Relaxed structures from a DFT study of the aqueous cleavage of the Si-O bond of Si(OH)F2-OSiH3 (a cluster model of SiO2) by two HF; 3 further explicit waters, its parts already together

They can include metastable forms and fragments. Learned potentials proposed many of the starting structures.

The reactants' complex (4 F, 12 H, 5 O and 2 Si atoms, singlet), relaxed in B3LYP-D4 in a continuum of water:
23
pbc="F F F"
O -0.855 0.052 2.429
Si -0.339 1.366 1.69
F -0.75 2.61 2.605
F 1.269 1.423 1.652
O -0.878 1.582 0.205
Si -1.054 2.449 -1.197
F -0.627 -2.263 1.422
F 1.638 -2.766 1.254
O 2.437 -0.616 -0.168
O -1.374 -1.621 -1.007
O 0.621 -0.415 -1.89
H -0.774 -0.871 2.036
H 0.28 2.777 -1.744
H -1.824 1.617 -2.145
H -1.795 3.692 -0.886
H -1.151 -1.894 -0.077
H 0.625 -2.565 1.342
H 2.224 -1.41 0.377
H 2.38 0.137 0.445
H -0.237 -0.932 -1.532
H -2.126 -1.012 -0.929
H 0.921 -0.845 -2.709
H 1.39 -0.494 -1.175

The products' complex (4 F, 12 H, 5 O and 2 Si atoms, singlet), relaxed in B3LYP-D4 in a continuum of water:
23
pbc="F F F"
O -0.48 0.667 1.619
Si 0.69 1.803 0.65
F 0.357 3.008 1.757
F -0.637 2.194 -0.298
O -1.037 -0.425 -2.022
Si -2.608 0.144 -1.904
F 1.732 2.764 -0.232
F 1.909 1.144 1.581
O 0.305 -1.724 2.163
O 2.299 -1.775 0.25
O 0.983 0.405 -0.541
H -1.397 0.644 1.302
H -2.739 1.479 -2.532
H -3.522 -0.81 -2.575
H -2.892 0.21 -0.456
H 3.209 -1.642 0.563
H 2.353 -2.485 -0.41
H -0.71 -0.722 -2.887
H 1.024 -1.894 1.511
H -0.373 -2.394 1.984
H -0.194 -0.293 1.827
H 1.511 -0.391 -0.248
H 0.217 0.094 -1.104

An intermediate (4 F, 12 H, 5 O and 2 Si atoms, singlet), relaxed in B3LYP-D4 in a continuum of water:
23
pbc="F F F"
O 0.559 -0.17 -1.799
Si -0.55 -1.165 -1.019
F -1.642 -1 -2.317
F 0.574 -1.371 0.242
O -1.652 -0.522 0.059
Si -3.265 -0.143 -0.108
F 0.836 2.539 1.139
F -0.54 -2.782 -1.258
O -0.511 0.842 2.13
O 2.287 1.274 -0.579
O 3.156 -0.669 0.816
H 0.262 0.181 -2.653
H -3.453 0.981 -1.053
H -3.721 0.266 1.241
H -4.035 -1.325 -0.557
H 3.852 -1.205 0.404
H 1.761 1.833 0.069
H 2.324 -1.17 0.685
H 0.244 1.785 1.585
H 0.032 0.265 2.692
H 1.597 0.741 -1.121
H 2.765 0.553 -0.015
H -0.882 0.262 1.417

An intermediate (4 F, 12 H, 5 O and 2 Si atoms, singlet), relaxed in B3LYP-D4 in a continuum of water:
23
pbc="F F F"
O -0.638 -0.572 -1.201
Si 0.778 0.572 -1.546
F 0.625 0.276 -3.181
F 1.779 -0.739 -1.293
O 0.868 0.89 0.322
Si 0.394 2.3 1.13
F 2.059 1.626 -1.752
F -0.348 1.819 -1.574
O 1.285 -1.105 1.81
O -2.914 0.38 -0.321
O -0.141 -2.805 0.193
H -1.499 -0.186 -0.845
H 0.997 3.463 0.454
H 0.925 2.146 2.502
H -1.08 2.404 1.167
H -2.79 1.113 0.305
H -3.415 -0.287 0.176
H 1.093 0.066 0.919
H 2.22 -1.36 1.867
H 0.837 -1.839 1.326
H -0.448 -1.42 -0.711
H -0.928 -3.248 0.55
H 0.342 -3.493 -0.295

An intermediate (4 F, 12 H, 5 O and 2 Si atoms, singlet), relaxed in B3LYP-D4 in a continuum of water:
23
pbc="F F F"
O 1.027 -0.183 -1.111
Si -0.381 -1.116 -0.788
F -0.629 -2.559 -1.507
F 0.481 -1.865 0.436
O -1.512 -0.542 0.285
Si -2.928 0.311 0.076
F 1.761 0.313 2.87
F -1.108 -0.344 -2.101
O -0.516 -0.492 2.879
O 2.958 0.06 0.455
O 1.265 1.668 -2.844
H 1.068 0.551 -1.832
H -3.853 -0.431 -0.811
H -2.652 1.655 -0.481
H -3.52 0.443 1.426
H 3.537 -0.719 0.471
H 2.581 0.129 1.363
H 0.585 2.356 -2.752
H 0.79 -0.014 2.868
H -1.105 0.121 3.348
H 1.849 -0.132 -0.456
H 1.171 1.344 -3.755
H -0.871 -0.557 1.96

An intermediate (4 F, 12 H, 5 O and 2 Si atoms, singlet), relaxed in B3LYP-D4 in a continuum of water:
23
pbc="F F F"
O 1.019 0.27 0.667
Si 1.03 -1.356 0.47
F 1.669 -2.035 -0.868
F 2.427 -1.629 1.335
O -0.529 -1.182 -0.557
Si -0.732 -1.37 -2.232
F 0.158 -2.301 1.46
F -2.55 2.133 -0.044
O -0.285 2.055 -0.828
O -2.5 -0.429 0.778
O 2.894 1.559 2.064
H 1.746 0.686 1.209
H -2.103 -0.888 -2.497
H 0.272 -0.546 -2.931
H -0.596 -2.797 -2.582
H 0.169 2.907 -0.733
H -1.379 -0.881 -0.005
H -2.668 0.507 0.518
H -1.57 2.133 -0.379
H -3.311 -0.918 0.563
H 0.222 1.405 -0.265
H 2.824 1.395 3.018
H 3.797 1.284 1.836

An intermediate (4 F, 12 H, 5 O and 2 Si atoms, singlet), relaxed in B3LYP-D4 in a continuum of water:
23
pbc="F F F"
O -1.105 0.059 -1.73
Si 0.813 -0.215 -1.853
F 0.443 -1.797 -2.343
F 0.948 1.365 -1.304
O 0.799 -0.766 -0.163
Si 0.468 -2.287 0.407
F 2.468 -0.436 -1.997
F 0.666 0.312 -3.445
O -0.356 2.378 1.813
O 1.613 0.839 1.548
O -2.178 0.719 0.611
H -1.493 0.287 -0.835
H -0.906 -2.712 0.052
H 1.444 -3.292 -0.075
H 0.572 -2.193 1.885
H 0.829 1.519 1.697
H -3.066 1.091 0.482
H 1.292 0.164 0.786
H -0.6 2.538 2.738
H 2.382 1.334 1.213
H -1.09 1.837 1.429
H -2.312 -0.065 1.17
H -1.631 -0.678 -2.084
